Relaxed point defects in Ba4Te3Br (I4/mmm)

Each is one defect in a periodic cell, named by the atoms that it adds and removes. Nearby atoms may have rearranged, and its site needn't be the most stable one. Unless it was free, the lattice is the bulk crystal's, which may come from another functional.

One Br vacancy (Ba24Br5Te18), relaxed in r2SCAN+rVV10:
47
Lattice="-10.3603 3.4534 -6.9033 -3.4534 10.3603 6.9033 -13.8137 6.9069 -27.6132" pbc="T T T"
Te -13.813 6.907 -27.583
Ba -20.819 10.358 -27.612
Br -24.175 17.26 -27.614
Ba -20.721 13.815 -24.178
Ba -13.812 6.907 -24.101
Ba -17.265 10.36 -24.149
Ba -24.172 17.271 -24.145
Ba -17.169 6.909 -20.711
Ba -13.816 10.259 -20.708
Te -17.28 10.374 -20.712
Br -20.721 13.814 -20.71
Ba -17.264 13.822 -20.714
Ba -20.712 17.271 -20.714
Ba -13.815 6.907 -17.319
Ba -17.269 10.356 -17.274
Te -17.267 13.8 -17.272
Te -20.733 17.266 -17.272
Te -10.348 6.908 -17.244
Te -13.814 10.374 -17.245
Te -13.815 6.907 -13.837
Ba -10.369 6.903 -13.802
Ba -13.817 10.352 -13.802
Te -13.801 13.8 -13.805
Ba -17.265 13.915 -13.808
Te -10.359 6.907 -10.355
Te -13.813 10.36 -10.353
Ba -13.816 13.814 -10.368
Te -6.921 3.453 -10.345
Ba -10.36 10.359 -10.339
Te -17.269 13.8 -10.343
Ba -6.907 3.453 -6.903
Ba -10.358 6.897 -6.908
Br -6.906 6.914 -6.903
Te -10.372 10.347 -6.903
Ba -13.814 10.36 -6.903
Br -13.81 13.812 -6.898
Te -6.893 3.453 -3.461
Ba -3.449 3.453 -3.482
Te -10.358 6.92 -3.463
Ba -10.362 10.365 -3.466
Ba -6.905 6.902 -3.437
Ba -13.818 13.815 -3.422
Br -3.457 3.455 -0.005
Te -6.895 6.921 0
Ba -6.909 10.37 0.005
Te -3.454 6.907 3.449
Te -6.908 10.36 3.452
